Relaxed structures: Pnma YF3(010) on Fm-3m BaF2(110)

1 cell of YF3(010) on 1 of BaF2(110), with [001] along [1-10]; the film is strained by +0.3% and −3.4% in the plane and +1.5% along its normal. The learned potential PET-MAD placed the film on the substrate, for up to three pairs of terminations. DFT then relaxed up to 6 Å on each side of the interface, with the rest of the substrate held and the rest of the film rigid, and the same atoms of each slab alone.

The interface (9 Ba, 54 F and 12 Y atoms), relaxed in r2SCAN+rVV10:
75
Lattice="4.3524 0 0 0 6.1552 0 0 0 53.76" pbc="T T F"
Ba 4.351 0 7.145
F 2.176 1.424 7.068
F 2.177 4.73 7.057
Ba 2.174 3.079 9.122
F 0 1.529 9.202
F 4.351 4.629 9.201
Ba 4.351 0.001 11.396
F 2.175 1.545 11.364
F 2.177 4.61 11.364
F 0 1.539 13.562
Ba 2.176 3.078 13.562
F 0 4.616 13.562
Ba 0 0 15.739
F 2.176 1.539 15.739
F 2.176 4.616 15.739
F 0 1.539 17.915
Ba 2.176 3.078 17.915
F 0 4.616 17.915
Ba 4.349 0 20.122
F 2.173 1.549 20.088
F 2.173 4.625 20.104
F 4.346 1.592 22.18
Ba 2.172 3.046 22.247
F 4.345 4.641 22.449
F 2.161 1.335 24.029
Ba 0.017 0.073 24.582
F 2.158 5.229 25.711
F 3.23 1.276 26.657
F 4.244 4.192 26.729
F 0.785 0.349 27.865
Y 2.75 5.497 27.863
F 2.121 3.318 28.003
Y 0.027 2.485 28.101
F 3.052 1.137 29.283
F 4.112 4.333 29.316
F 1.936 5.29 30.143
F 0.862 2.215 30.183
F 2.898 3.112 31.447
F 4.308 0.051 31.49
Y 2.258 0.951 31.459
Y 0.593 4.055 31.473
F 0.876 2.208 32.762
F 1.991 5.285 32.762
F 3.054 1.19 33.635
F 4.165 4.266 33.636
F 0.726 0.275 34.933
Y 0.093 2.428 34.934
F 2.141 3.354 34.934
Y 2.777 5.507 34.934
F 3.055 1.19 36.233
F 4.165 4.268 36.232
F 0.877 2.208 37.104
F 1.988 5.287 37.103
F 4.318 0.045 38.403
Y 2.267 0.97 38.402
F 2.901 3.122 38.403
Y 0.598 4.047 38.402
F 0.876 2.208 39.7
F 1.991 5.285 39.7
F 3.054 1.19 40.573
F 4.165 4.266 40.573
F 0.725 0.276 41.869
Y 0.089 2.433 41.88
F 2.143 3.354 41.87
Y 2.776 5.511 41.879
F 3.067 1.18 43.189
F 4.153 4.259 43.19
F 0.913 2.206 44.031
F 1.955 5.284 44.031
F 4.252 0.032 45.419
Y 2.203 0.942 45.367
F 2.967 3.109 45.419
Y 0.662 4.019 45.366
F 0.938 2.255 46.655
F 1.928 5.331 46.655

The strained slab of Pnma YF3(010) alone (36 F and 12 Y atoms), relaxed in r2SCAN+rVV10:
48
Lattice="4.3524 0 0 0 6.1552 0 0 0 33.6" pbc="T T F"
F 3.116 1.143 6.838
F 4.095 4.221 6.838
F 0.792 0.288 8.065
Y 0.018 2.453 8.117
F 2.067 3.365 8.065
Y 2.84 5.531 8.117
F 3.087 1.185 9.45
F 4.123 4.263 9.449
F 0.89 2.211 10.281
F 1.968 5.288 10.281
F 4.31 0.034 11.604
Y 2.255 0.955 11.598
F 2.9 3.111 11.602
Y 0.601 4.033 11.598
F 0.872 2.2 12.894
F 1.987 5.277 12.894
F 3.05 1.183 13.767
F 4.161 4.258 13.768
F 0.721 0.268 15.065
Y 0.089 2.42 15.066
F 2.137 3.346 15.065
Y 2.772 5.5 15.065
F 3.051 1.183 16.365
F 4.16 4.261 16.364
F 0.873 2.201 17.236
F 1.983 5.279 17.235
F 4.313 0.037 18.535
Y 2.262 0.962 18.534
F 2.896 3.115 18.535
Y 0.593 4.039 18.534
F 0.872 2.2 19.832
F 1.987 5.277 19.832
F 3.05 1.183 20.705
F 4.161 4.258 20.705
F 0.721 0.269 22.001
Y 0.085 2.425 22.012
F 2.138 3.346 22.001
Y 2.772 5.503 22.011
F 3.063 1.173 23.321
F 4.148 4.252 23.322
F 0.908 2.198 24.163
F 1.95 5.276 24.163
Y 2.198 0.934 25.499
Y 0.657 4.012 25.498
F 4.247 0.025 25.551
F 2.963 3.101 25.551
F 0.933 2.247 26.787
F 1.924 5.324 26.787
